Relaxed structures: P-6m2 WN(0001) on C2/m NbAs2(10-1)

12 cells of WN(0001) on 3 of NbAs2(10-1), with [2-1-10] along [101]; the film is strained by +3.6% and +2.6% in the plane and −2.2% along its normal. The learned potential PET-MAD placed the film on the substrate, for up to three pairs of terminations. DFT then relaxed up to 6 Å on each side of the interface, with the rest of the substrate held and the rest of the film rigid, and the same atoms of each slab alone.

The interface (48 As, 48 N, 24 Nb and 48 W atoms), relaxed in r2SCAN+rVV10:
168
Lattice="0 8.7606 0 -10.2135 0 0 0 0 38.4" pbc="T T F"
As -10.212 8.428 6.745
As -6.808 8.428 6.745
As -3.403 8.428 6.745
As -6.809 3.318 7.226
As -3.405 3.318 7.226
As 0 3.318 7.226
Nb -8.516 1.438 7.892
Nb -5.111 1.438 7.892
Nb -1.707 1.438 7.892
Nb -8.512 7.22 8.414
Nb -5.108 7.22 8.414
Nb -1.703 7.22 8.414
As -10.211 5.174 8.771
As -6.807 5.174 8.771
As -3.403 5.174 8.771
As -6.811 0.16 9.605
As -3.407 0.16 9.605
As -0.002 0.16 9.605
As -8.513 2.635 10.268
As -5.109 2.635 10.268
As -1.704 2.635 10.268
As -8.513 6.361 10.918
As -5.109 6.361 10.918
As -1.704 6.361 10.918
Nb -6.811 4.376 11.408
Nb -3.407 4.376 11.408
Nb -0.002 4.376 11.408
Nb -6.809 1.377 11.995
Nb -3.405 1.377 11.995
Nb 0 1.377 11.995
As -8.511 8.159 12.526
As -5.107 8.159 12.526
As -1.702 8.159 12.526
As -8.511 3.121 13.171
As -5.107 3.121 13.171
As -1.702 3.121 13.171
As -6.809 5.562 13.888
As -3.405 5.562 13.888
As 0 5.562 13.888
As -6.809 0.524 14.533
As -3.405 0.524 14.533
As 0 0.524 14.533
Nb -8.511 7.306 15.064
Nb -5.107 7.306 15.064
Nb -1.702 7.306 15.064
Nb -8.501 4.331 15.61
Nb -5.121 4.341 15.61
Nb -1.695 4.359 15.57
As -6.791 2.326 16.149
As -3.401 2.381 16.053
As -0.009 2.356 16.089
As -6.809 6.092 16.838
As -3.408 6.061 16.838
As -0.003 6.09 16.829
As -5.107 8.398 17.615
As -8.509 8.482 17.56
As -1.722 8.412 17.679
As -1.685 3.513 18.035
As -8.484 3.417 18.08
As -5.074 3.424 18.113
Nb -3.329 1.529 18.491
Nb -0.019 1.522 18.582
Nb -6.774 1.462 18.678
Nb -10.202 7.23 19.449
Nb -6.865 7.186 19.476
As -8.568 5.279 19.588
Nb -3.555 7.026 19.62
As -5.308 5.064 20.006
As -1.649 5.199 20.037
As -8.57 0.589 20.303
As -4.645 0.62 20.36
As -1.701 2.017 20.45
W -3.521 5.163 21.98
W -0.779 0.481 22.118
W -3.562 2.196 22.119
W -8.445 2.381 22.096
W -6.077 3.696 22.101
W -0.957 3.715 22.111
W -8.626 5.097 22.057
W -6.045 6.552 22.11
W -0.982 6.624 22.093
W -6.211 0.693 22.182
W -8.54 7.83 22.197
W -3.491 7.993 22.2
N -9.491 3.664 23.493
N -4.362 3.66 23.497
N -6.947 5.105 23.514
N -4.341 6.518 23.538
N -9.471 0.687 23.605
N -4.43 0.741 23.558
N -6.924 2.209 23.552
N -1.809 2.165 23.576
N -1.847 5.101 23.551
N -9.517 6.502 23.591
N -6.896 7.954 23.577
N -1.815 8.006 23.55
W -6.098 0.709 24.929
W -0.968 0.71 24.9
W -8.636 2.164 24.876
W -3.521 2.184 24.889
W -6.079 3.646 24.888
W -0.983 3.616 24.894
W -8.638 5.071 24.929
W -3.509 5.076 24.887
W -6.048 6.502 24.911
W -0.986 6.532 24.912
W -8.643 7.991 24.93
W -3.527 8.022 24.91
N -9.501 0.707 26.335
N -4.383 0.705 26.314
N -6.953 2.173 26.317
N -1.844 2.161 26.318
N -9.504 3.606 26.288
N -4.385 3.618 26.298
N -6.924 5.073 26.311
N -1.825 5.075 26.315
N -9.495 6.547 26.324
N -4.372 6.547 26.309
N -6.94 7.996 26.312
N -1.833 8.005 26.306
W -6.071 0.698 27.708
W -0.964 0.698 27.708
W -8.624 2.158 27.708
W -3.517 2.158 27.708
W -6.071 3.618 27.708
W -0.964 3.618 27.708
W -8.624 5.078 27.708
W -3.517 5.078 27.708
W -6.071 6.538 27.708
W -0.964 6.538 27.708
W -8.624 7.998 27.708
W -3.517 7.998 27.708
N -9.479 0.698 29.028
N -4.373 0.698 29.028
N -6.926 2.158 29.028
N -1.819 2.158 29.028
N -9.479 3.618 29.028
N -4.373 3.618 29.028
N -6.926 5.078 29.028
N -1.819 5.078 29.028
N -9.479 6.538 29.028
N -4.373 6.538 29.028
N -6.926 7.998 29.028
N -1.819 7.998 29.028
W -6.086 0.699 30.592
W -0.979 0.699 30.592
W -8.639 2.159 30.592
W -3.533 2.159 30.592
W -6.086 3.619 30.592
W -0.979 3.619 30.592
W -8.639 5.079 30.592
W -3.533 5.079 30.592
W -6.086 6.539 30.592
W -0.979 6.539 30.592
W -8.639 8 30.592
W -3.533 8 30.592
N -9.503 0.703 31.67
N -4.396 0.703 31.67
N -6.95 2.163 31.67
N -1.843 2.163 31.67
N -9.503 3.624 31.67
N -4.396 3.624 31.67
N -6.95 5.084 31.67
N -1.843 5.084 31.67
N -9.503 6.544 31.67
N -4.396 6.544 31.67
N -6.95 8.004 31.67
N -1.843 8.004 31.67

The strained slab of P-6m2 WN(0001) alone (48 N and 48 W atoms), relaxed in r2SCAN+rVV10:
96
Lattice="0 8.7606 0 -10.2135 0 0 0 0 23.04" pbc="T T F"
W -6.123 0.669 6.778
W -1.016 0.669 6.778
W -8.677 2.129 6.778
W -3.57 2.129 6.778
W -6.123 3.589 6.778
W -1.016 3.589 6.778
W -8.677 5.05 6.778
W -3.57 5.05 6.778
W -6.123 6.51 6.778
W -1.016 6.51 6.778
W -8.677 7.97 6.778
W -3.57 7.97 6.778
N -9.546 0.671 8.152
N -4.439 0.671 8.152
N -6.992 2.131 8.152
N -1.886 2.131 8.152
N -9.546 3.591 8.152
N -4.439 3.591 8.152
N -6.992 5.051 8.152
N -1.886 5.051 8.152
N -9.546 6.511 8.152
N -4.439 6.511 8.152
N -6.992 7.971 8.152
N -1.886 7.971 8.152
W -6.126 0.67 9.506
W -1.019 0.67 9.506
W -8.679 2.13 9.506
W -3.573 2.13 9.506
W -6.126 3.59 9.506
W -1.019 3.59 9.506
W -8.679 5.05 9.506
W -3.573 5.05 9.506
W -6.126 6.51 9.506
W -1.019 6.51 9.506
W -8.679 7.971 9.506
W -3.573 7.971 9.506
N -9.536 0.67 10.94
N -4.429 0.67 10.94
N -6.982 2.131 10.94
N -1.876 2.131 10.94
N -9.536 3.591 10.94
N -4.429 3.591 10.94
N -6.982 5.051 10.94
N -1.876 5.051 10.94
N -9.536 6.511 10.94
N -4.429 6.511 10.94
N -6.982 7.971 10.94
N -1.876 7.971 10.94
W -6.111 0.669 12.332
W -1.005 0.669 12.332
W -8.665 2.129 12.332
W -3.558 2.129 12.332
W -6.111 3.589 12.332
W -1.005 3.589 12.332
W -8.665 5.05 12.332
W -3.558 5.05 12.332
W -6.111 6.51 12.332
W -1.005 6.51 12.332
W -8.665 7.97 12.332
W -3.558 7.97 12.332
N -9.52 0.669 13.652
N -4.413 0.669 13.652
N -6.967 2.129 13.652
N -1.86 2.129 13.652
N -9.52 3.589 13.652
N -4.413 3.589 13.652
N -6.967 5.049 13.652
N -1.86 5.049 13.652
N -9.52 6.509 13.652
N -4.413 6.509 13.652
N -6.967 7.97 13.652
N -1.86 7.97 13.652
W -6.127 0.67 15.216
W -1.02 0.67 15.216
W -8.68 2.13 15.216
W -3.573 2.13 15.216
W -6.127 3.591 15.216
W -1.02 3.591 15.216
W -8.68 5.051 15.216
W -3.573 5.051 15.216
W -6.127 6.511 15.216
W -1.02 6.511 15.216
W -8.68 7.971 15.216
W -3.573 7.971 15.216
N -9.544 0.675 16.294
N -4.437 0.675 16.294
N -6.99 2.135 16.294
N -1.883 2.135 16.294
N -9.544 3.595 16.294
N -4.437 3.595 16.294
N -6.99 5.055 16.294
N -1.883 5.055 16.294
N -9.544 6.515 16.294
N -4.437 6.515 16.294
N -6.99 7.975 16.294
N -1.883 7.975 16.294
